Relaxed structures: In0.6875Al0.0625Ga0.25As/In0.5Al0.25Ga0.25As on InP(001)

Each layer is strained to the substrate's lattice, and an alloy is one quasirandom cell.

A superlattice of the two layers (Al7As48Ga10In31), relaxed in r2SCAN:
96
Lattice="8.3226 0 0 0 8.3226 0 0 0 35.6059" pbc="T T T"
Ga 8.311 4.18 0.75
Al 4.17 4.18 0.763
In 4.172 8.291 0.818
In 8.312 8.293 0.767
As 2.079 4.2 2.093
As 6.242 4.165 2.106
As 2.066 8.288 2.342
As 6.258 8.312 2.359
In 2.076 2.161 3.743
In 6.248 2.16 3.779
In 2.076 6.157 3.842
In 6.249 6.153 3.8
As 0.009 2.186 5.333
As 4.155 2.185 5.325
As 4.186 6.133 5.39
As 8.3 6.132 5.399
In 4.185 0.023 6.81
In 8.301 0.023 6.813
Ga 4.179 4.133 6.795
Ga 8.308 4.132 6.8
As 2.082 4.151 8.102
As 6.244 4.067 8.19
As 2.081 8.316 8.33
As 6.244 0.103 8.418
In 2.08 2.15 9.768
Ga 6.246 2.159 9.761
In 2.079 6.157 9.767
In 6.245 6.174 9.764
As 4.262 2.205 11.217
As 8.227 2.19 11.231
As 0.001 6.141 11.334
As 4.161 6.13 11.321
In 4.179 0.033 12.691
In 8.304 0.032 12.74
Al 4.18 4.139 12.717
Ga 8.304 4.137 12.724
As 2.086 4.114 14.052
As 6.236 4.153 14.083
As 2.103 0.031 14.254
As 6.219 0.007 14.286
In 2.101 6.174 15.683
In 6.224 6.177 15.733
In 2.103 2.14 15.78
In 6.223 2.145 15.753
As 0.013 6.218 17.235
As 8.308 2.101 17.294
As 4.15 6.131 17.313
As 4.181 2.191 17.375
Ga 4.174 4.185 18.795
In 8.304 4.181 18.841
In 4.176 8.301 18.792
In 8.301 8.298 18.797
As 2.197 4.169 20.227
As 2.079 0.005 20.327
As 6.121 4.259 20.299
As 6.237 8.225 20.402
In 2.126 2.122 21.831
In 6.2 2.114 21.814
In 2.123 6.214 21.834
Al 6.201 6.208 21.793
As 8.208 6.132 23.207
As 8.319 2.187 23.328
As 4.283 6.25 23.33
As 4.169 2.081 23.45
Ga 4.194 4.198 24.723
Ga 8.283 4.196 24.709
Al 4.195 8.295 24.73
In 8.281 8.288 24.716
As 2.076 4.271 26.016
As 6.24 4.172 26.128
As 2.185 8.215 26.113
As 6.128 0.005 26.226
In 2.114 2.113 27.515
Ga 6.206 2.118 27.523
Al 2.113 6.215 27.508
Al 6.213 6.223 27.518
As 0.001 6.25 28.779
As 8.213 2.068 28.903
As 4.166 6.138 28.901
As 4.27 2.179 29.022
Ga 4.205 4.2 30.411
In 8.283 4.199 30.387
In 4.203 8.282 30.432
In 8.276 8.278 30.428
As 2.175 4.165 31.775
As 2.077 0.001 31.929
As 6.152 4.279 31.913
As 6.242 8.205 32.068
In 2.104 2.137 33.408
In 6.222 2.129 33.42
In 2.101 6.189 33.413
Al 6.221 6.188 33.453
As 4.251 6.146 34.912
As 8.235 6.131 34.867
As 0.007 2.179 34.955
As 4.157 2.164 35.004
